Relaxed surfaces of La2O3 (Ia-3)

Miller indices refer to the conventional cell with roughly a = 11.4 Å. A slab's termination, or an adsorbate's site, needn't be the most stable one. Unless it was free, the lattice is the bulk crystal's, which may come from another functional.

A (332) slab (80 La and 120 O atoms), relaxed in r2SCAN with the first 73 atoms held:
200
Lattice="16.0925 0 0 0 18.8701 0 0 0 28.7121" pbc="T T F"
O 6.105 8.914 12.037
La 8.279 0.957 12.144
O 0.214 5.495 12.143
O 16.006 14.834 12.113
O 3.937 5.874 12.337
O 12.283 15.224 12.282
La 4.023 0.858 12.354
La 12.069 0.858 12.354
O 11.856 5.361 12.427
O 4.11 14.712 12.372
La 15.86 0.759 12.565
O 8.133 5.751 12.596
O 7.832 15.09 12.566
O 14.01 2.309 12.706
O 14.238 11.524 12.698
O 1.941 11.671 12.672
O 1.868 1.944 12.771
O 10.215 2.382 12.837
La 2.012 15.999 12.821
La 10.058 15.999 12.821
La 5.802 16.396 12.75
O 5.891 11.853 12.994
La 14.313 16.198 13.171
La 12.302 12.965 13.357
O 15.792 8.215 13.521
O 3.723 17.577 13.486
O 12.37 8.155 13.648
La 0 12.866 13.567
La 8.046 12.866 13.567
O 0.3 17.517 13.614
La 3.791 12.767 13.778
La 1.779 9.534 13.963
O 10.201 13.879 14.14
O 5.878 4.479 14.298
La 6.035 9.733 14.314
La 14.081 9.733 14.314
O 2.082 4.553 14.428
O 14.224 4.918 14.364
La 10.29 9.336 14.384
O 1.855 14.208 14.436
O 7.96 1.11 14.539
O 14.151 14.061 14.463
La 0.233 6.103 14.57
O 8.26 10.642 14.569
O 4.237 1.5 14.708
O 12.156 0.988 14.798
La 4.023 6.004 14.78
La 12.069 6.004 14.78
O 11.983 11.02 14.763
O 3.809 10.508 14.853
O 15.879 1.367 14.992
La 7.814 5.905 14.991
O 0.086 10.898 15.022
O 5.964 7.455 15.132
O 6.192 16.67 15.124
O 9.987 16.818 15.098
La 2.012 2.276 15.247
La 10.058 2.276 15.247
La 13.848 2.672 15.176
O 9.915 7.09 15.197
O 2.169 7.529 15.263
O 13.938 17 15.42
La 6.267 2.474 15.597
La 4.256 18.112 15.783
O 11.769 3.854 15.912
O 7.746 13.361 15.947
O 8.347 3.793 16.04
La 0 18.012 15.993
La 8.046 18.012 15.993
O 4.323 13.301 16.074
La 11.837 17.913 16.204
La 9.825 14.681 16.389
O 2.155 0.155 16.566
O 1.886 1.232 7.99
O 14.159 1.228 7.997
O 5.914 1.629 8.42
La 12.407 2.565 8.669
La 16.087 2.448 8.776
La 8.039 2.511 8.858
O 15.882 16.717 8.873
La 3.668 2.362 8.973
O 12.288 16.706 9.053
La 1.668 18.088 9.138
O 10.18 3.246 9.25
La 14.08 18.197 9.386
La 5.997 18.396 9.524
O 8.289 0.32 9.588
O 14.222 13.475 9.64
La 10.362 17.837 9.615
O 1.8 3.64 9.659
O 14.067 3.554 9.694
O 2.065 13.173 9.691
O 5.874 13.186 9.712
O 8.057 9.789 9.828
La 0.202 14.623 9.781
O 11.967 0.678 9.921
O 3.788 0.192 10.01
O 4.165 10.051 10.044
La 3.995 14.459 10.037
La 12.183 14.583 10.017
O 12.151 9.755 10.118
O 0.1 0.557 10.179
O 5.947 16.099 10.216
O 15.938 10.004 10.257
La 7.742 14.441 10.255
O 9.864 15.62 10.295
O 6.115 6.409 10.372
O 9.995 6.544 10.406
La 2.035 10.857 10.447
La 13.89 11.203 10.383
O 2.233 16.099 10.426
La 10.052 10.773 10.491
La 6.259 11.015 10.662
O 14.011 6.867 10.898
O 7.729 2.993 11.018
La 8.062 7.696 10.973
La 4.349 7.869 10.978
O 11.749 12.507 11.076
O 4.317 2.948 11.213
La 16.029 7.775 11.223
O 8.394 12.451 11.219
La 11.87 7.654 11.291
La 9.886 4.489 11.438
O 2.169 8.707 11.733
La 14.09 4.657 11.848
O 6.202 18.632 11.846
La 2.22 4.198 11.936
La 6.01 4.646 11.861
O 10.097 18.234 11.919
O 13.901 18.178 11.876
O 9.892 9.144 12.07
O 13.899 9.645 16.738
La 6.054 14.844 16.728
La 14.079 14.876 16.744
O 6.217 10.025 16.771
La 2.295 14.42 16.789
O 6.106 0.328 16.884
O 9.896 0.469 16.86
O 15.977 6.235 16.935
O 10.094 9.652 16.943
La 8.275 11.221 16.994
O 0.255 15.748 17.041
O 12.268 6.713 17.1
O 4.193 6.056 17.18
La 12.047 11.082 17.248
O 3.94 16.152 17.205
La 4.085 11.053 17.285
O 11.859 15.654 17.295
O 14.241 2.895 17.525
O 1.968 3.071 17.495
O 7.795 6.513 17.46
La 5.745 7.785 17.486
La 15.839 10.971 17.487
O 8.133 16.039 17.454
La 10.066 7.32 17.586
O 13.922 12.651 17.605
La 2.012 7.407 17.726
O 1.91 12.21 17.678
O 10.191 12.707 17.666
O 5.941 3.278 17.824
La 14.396 7.518 17.981
O 3.796 8.915 18.032
O 0.239 8.902 18.243
La 8.139 4.196 18.342
La 12.305 4.382 18.285
O 15.743 18.416 18.337
O 12.379 18.408 18.462
La 3.698 4.112 18.555
La 0.007 4.304 18.595
O 10.142 5.258 18.693
La 1.794 0.962 18.892
La 6.034 1.127 19.12
La 14.096 1.238 19.067
O 1.958 5.516 19.138
O 14.156 5.534 19.144
O 5.88 14.763 19.121
La 10.28 0.799 19.181
O 8.232 2.026 19.311
O 7.876 11.604 19.308
O 2.139 14.762 19.344
O 14.24 15.287 19.277
La 0.292 16.387 19.294
O 11.994 2.298 19.437
O 3.911 1.909 19.487
La 4.055 16.413 19.515
O 12.061 11.407 19.596
O 4.258 12.006 19.565
La 11.986 16.288 19.552
O 0.005 2.211 19.722
O 15.923 12.043 19.795
La 7.884 16.248 19.798
O 2.186 17.667 19.834
La 2.022 12.559 19.932
La 13.749 12.958 19.921
O 9.921 17.435 19.936
O 6.006 17.689 19.87
La 10.062 12.651 19.994
La 6.35 12.834 20.272
O 11.697 14.187 20.413
O 8.254 14.138 20.708

A (201) slab (80 La and 120 O atoms), relaxed in r2SCAN:
200
Lattice="11.3791 0 0 0 25.4444 0 0 0 28.3622" pbc="T T F"
La 8.523 23.825 7.847
La 8.424 10.901 8.037
La 11.292 4.774 8.241
La 11.307 17.274 8.231
O 9.908 22.239 8.186
O 1.581 15.726 8.318
O 9.667 3.188 8.354
O 1.741 9.343 8.361
O 6.883 9.297 8.436
O 4.275 3.144 8.646
O 9.727 9.259 8.649
O 7.053 22.515 8.638
O 6.954 15.946 8.744
O 1.047 3.053 8.99
La 8.221 7.473 9.077
O 10.223 15.601 9.074
La 5.22 1.336 9.233
La 2.85 7.821 9.23
La 0.425 13.873 9.246
La 2.764 20.041 9.232
La 10.948 1.338 9.259
O 9.997 12.132 9.328
La 6.094 14.101 9.258
O 9.633 18.56 9.432
La 8.473 20.629 9.353
O 1.653 5.836 9.46
O 7.059 11.919 9.587
O 9.368 24.836 9.608
O 4.147 18.397 9.714
O 6.974 5.655 9.779
O 10.009 5.754 9.849
O 1.265 18.264 9.78
O 4.488 24.674 9.803
O 1.046 25.074 9.82
La 0.21 10.186 9.895
O 1.532 12.087 10.192
La 11.342 22.992 10.161
La 2.885 3.847 10.264
La 8.371 3.848 10.286
La 2.907 16.457 10.253
La 8.468 16.562 10.351
O 1.26 21.057 10.511
La 5.908 10.011 10.635
La 5.606 22.835 10.641
O 6.974 1.895 10.673
O 4.343 14.544 10.661
O 4.066 21.034 10.751
O 4.441 8.122 11.028
O 1.421 8.393 11.029
O 9.816 21.345 11.041
O 7.495 8.268 11.05
O 7.015 20.704 11.144
O 3.96 1.812 11.169
O 9.99 2.103 11.189
O 7.371 14.456 11.176
O 1.331 14.837 11.184
La 8.723 12.392 11.434
La 11.096 19.237 11.529
La 2.731 25.171 11.475
La 0.319 6.351 11.613
La 5.321 19.062 11.651
La 8.379 0.293 11.797
La 6.014 6.353 11.751
La 2.893 12.958 11.845
O 10.214 10.564 12.124
O 4.145 10.931 12.137
O 7.057 17.454 12.143
O 1.179 4.246 12.203
O 4.276 4.749 12.162
O 10.19 17.013 12.195
O 1.093 23.407 12.172
O 7.269 23.655 12.175
O 3.969 17.075 12.418
O 7.351 4.37 12.499
O 7.191 10.871 12.505
O 4.171 23.506 12.553
La 5.588 2.72 12.687
La 5.702 15.426 12.663
La 2.616 21.593 12.71
La 2.929 8.918 12.854
La 8.651 8.918 13.017
La 8.397 21.629 12.959
La 11.322 2.415 13.207
O 10.051 6.947 13.24
La 0.085 15.198 13.187
O 1.293 19.603 13.231
O 9.831 13.41 13.286
O 1.591 0.723 13.446
O 6.819 0.862 13.588
O 1.721 6.914 13.607
O 9.68 19.679 13.578
O 4.335 19.93 13.64
O 9.857 0.376 13.673
O 4.52 13.609 13.691
O 7.034 7.215 13.773
O 1.481 13.11 13.791
La 2.783 4.807 14.041
La 8.597 17.558 13.99
La 5.464 11.45 14.181
La 11.175 11.45 14.181
La 0.205 24.172 14.181
La 5.817 24.172 14.181
La 2.783 18.093 14.321
La 8.597 5.342 14.373
O 1.481 9.79 14.571
O 7.034 15.685 14.589
O 4.335 2.97 14.722
O 4.52 9.291 14.671
O 9.857 22.524 14.689
O 9.68 3.221 14.784
O 1.721 15.986 14.756
O 6.819 22.038 14.774
O 1.591 22.177 14.916
O 1.293 3.297 15.131
O 9.831 9.49 15.077
O 10.051 15.953 15.123
La 0.085 7.702 15.175
La 11.322 20.485 15.156
La 8.651 13.982 15.345
La 8.397 1.271 15.403
La 2.929 13.982 15.508
La 2.616 1.307 15.652
La 5.702 7.474 15.7
La 5.588 20.18 15.675
O 4.171 24.838 15.809
O 3.969 5.825 15.944
O 7.191 12.029 15.857
O 7.351 18.53 15.864
O 7.057 5.446 16.219
O 10.19 5.887 16.167
O 4.145 11.969 16.225
O 10.214 12.336 16.238
O 4.276 18.151 16.2
O 1.179 18.654 16.159
O 7.269 24.69 16.188
O 1.093 24.937 16.191
La 2.893 9.942 16.517
La 6.014 16.547 16.611
La 8.379 22.607 16.565
La 5.321 3.838 16.711
La 0.319 16.549 16.749
La 11.096 3.663 16.833
La 8.723 10.508 16.929
La 2.731 23.173 16.887
O 7.015 2.196 17.219
O 1.331 8.063 17.178
O 7.371 8.444 17.186
O 9.99 20.797 17.174
O 3.96 21.088 17.194
O 9.816 1.555 17.321
O 1.421 14.507 17.334
O 7.495 14.632 17.312
O 4.441 14.778 17.335
O 4.066 1.866 17.611
La 5.606 0.065 17.722
O 4.343 8.356 17.701
La 5.908 12.889 17.727
O 6.974 21.005 17.689
O 1.26 1.843 17.852
La 8.468 6.338 18.011
La 2.907 6.443 18.109
La 2.885 19.053 18.098
La 8.371 19.052 18.076
O 1.532 10.813 18.17
La 11.342 25.352 18.202
La 0.21 12.714 18.467
O 10.009 17.146 18.513
O 1.046 23.271 18.542
O 4.147 4.503 18.649
O 1.265 4.636 18.582
O 6.974 17.245 18.583
O 4.488 23.67 18.56
O 7.059 10.981 18.775
O 9.368 23.508 18.754
O 9.633 4.34 18.931
O 1.653 17.064 18.902
La 8.473 2.271 19.009
O 9.997 10.768 19.034
La 2.764 2.859 19.131
La 6.094 8.799 19.105
La 0.425 9.027 19.116
La 2.85 15.079 19.132
La 5.22 21.564 19.129
La 10.948 21.562 19.103
O 10.223 7.299 19.288
La 8.221 15.427 19.285
O 1.047 19.847 19.372
O 6.954 6.954 19.619
O 7.053 0.385 19.724
O 9.727 13.641 19.714
O 4.275 19.756 19.716
O 6.883 13.603 19.926
O 1.581 7.174 20.044
O 1.741 13.557 20.001
O 9.667 19.712 20.008
La 11.307 5.626 20.131
La 11.292 18.126 20.121
O 9.908 0.661 20.176
La 8.424 11.999 20.325
La 8.523 24.519 20.515

A (312) slab (64 La and 96 O atoms), relaxed in r2SCAN with the first 69 atoms held:
160
Lattice="9.8546 0 0 3.2849 24.5817 0 0 0 29.3958" pbc="T T F"
O 4.187 21.418 12.13
O 10.641 11.442 12.296
La 11.307 17.508 12.34
O 2.732 5.31 12.452
O 8.811 17.387 12.469
O 12.353 23.985 12.475
La 8.212 11.413 12.604
La 4.927 23.704 12.604
O 7.613 5.439 12.738
O 7.357 23.423 12.733
O 3.838 17.516 12.755
La 5.117 5.318 12.867
O 5.783 11.384 12.911
O 2.383 1.408 13.078
O 10.407 7.353 13.251
O 5.527 7.664 13.282
O 3.838 13.76 13.325
La 5.117 19.499 13.276
O 7.472 20.047 13.299
La 4.737 1.114 13.54
La 8.022 7.716 13.452
La 11.307 13.405 13.54
O 8.811 13.577 13.58
O 5.783 3.26 13.945
La 1.453 9.606 13.86
O 10.757 21.745 13.902
La 8.212 3.512 14.124
La 4.927 15.802 14.124
O 0.787 3.764 14.303
O 8.953 9.86 14.346
La 8.402 21.999 14.388
La 1.832 5.909 14.709
O 10.898 18.028 14.669
La 8.402 18.2 14.709
La 11.687 23.889 14.797
O 2.383 11.558 14.949
O 6.017 17.845 14.923
La 4.737 12.106 14.972
O 4.328 23.941 14.966
O 9.302 24.252 14.997
O 4.187 5.616 15.171
O 4.072 20.221 15.337
La 1.453 1.705 15.381
O 8.811 1.584 15.511
O 2.498 8.182 15.516
O 6.017 14.089 15.493
La 4.927 7.901 15.645
La 11.497 20.192 15.645
O 3.838 1.713 15.796
O 7.357 7.62 15.774
O 10.898 14.218 15.779
La 8.402 14.097 15.908
O 9.068 20.163 15.953
O 5.668 10.187 16.119
La 5.117 3.697 16.317
O 7.472 4.244 16.341
O 3.838 16.132 16.292
O 8.811 16.443 16.323
O 7.123 22.539 16.366
La 11.307 16.495 16.493
La 8.022 9.893 16.581
La 4.737 22.184 16.581
O 12.096 22.357 16.621
O 0.902 5.943 16.944
La 4.737 18.385 16.902
O 9.068 12.039 16.986
La 4.927 0 17.165
La 1.642 12.291 17.165
O 4.072 12.543 17.344
O 4.189 4.354 7.86
La 5.132 10.538 8.21
O 7.254 10.887 8.184
La 2.033 4.61 8.438
O 4.256 0.477 8.697
La 1.934 0.593 8.73
La 5.221 6.207 8.774
La 8.514 12.965 8.789
O 7.605 6.609 9.031
O 10.658 12.56 9.103
O 2.935 6.536 9.173
O 9.749 0.509 9.259
O 5.516 8.734 9.295
La 5.049 2.562 9.418
O 7.318 2.772 9.399
La 8.113 8.73 9.365
O 9.061 15.044 9.456
O 2.433 2.722 9.678
La 11.507 14.956 9.651
O 10.362 8.947 9.84
O 3.965 14.616 9.862
La 5.28 21.13 9.985
O 7.428 21.178 9.971
O 4.222 11.25 10.077
O 2.433 17.044 10.134
O 10.478 5.065 10.25
O 5.543 23.377 10.196
La 1.759 10.75 10.33
La 8.123 23.547 10.405
La 8.069 4.606 10.483
O 5.536 4.887 10.532
O 10.377 23.108 10.475
La 4.63 16.877 10.588
La 8.083 0.831 10.725
O 7.51 12.913 10.808
O 5.762 18.983 10.83
La 1.651 7.028 11.087
La 8.294 19.399 11.211
O 5.597 1.119 11.26
La 5.091 13.259 11.347
O 10.554 19.582 11.498
O 7.571 9.271 11.572
La 5.118 9.391 11.727
La 8.398 15.145 11.757
La 11.581 21.766 11.775
O 9.009 2.833 11.904
O 2.773 9.166 11.879
O 10.872 15.095 11.857
O 6.001 15.427 11.938
La 1.452 3.297 11.952
La 8.427 6.106 17.369
O 12.191 18.65 17.363
O 1.005 2.299 17.673
La 5.159 14.757 17.687
O 5.909 20.198 17.659
La 8.373 2.326 17.823
La 1.863 8.053 17.876
O 5.99 2.133 17.954
O 4.44 8.111 17.978
La 8.06 20.938 17.998
O 9.268 8.469 18.055
O 2.448 10.278 18.168
O 7.48 14.33 18.198
O 9.398 22.864 18.234
La 4.683 10.449 18.312
O 5.861 16.779 18.326
O 4.058 4.408 18.374
O 4.245 23.253 18.541
La 8.236 16.806 18.576
O 10.54 16.553 18.669
La 1.594 4.378 18.82
La 11.666 22.913 18.876
O 7.112 10.498 19.017
O 8.943 18.93 19.046
O 3.712 0.602 19.098
O 8.999 4.436 19.091
La 8.513 12.55 19.242
O 8.84 0.7 19.335
O 7.102 6.745 19.315
O 10.551 12.757 19.264
La 1.416 0.713 19.432
La 11.181 18.792 19.476
La 4.642 6.248 19.582
O 2.383 6.557 19.568
O 11.515 20.862 19.818
La 4.605 2.543 19.882
La 8.198 8.582 20.104
O 2.384 2.842 20.315
O 5.731 4.578 20.873
La 7.88 5.146 20.996
O 8.457 7.157 21.704
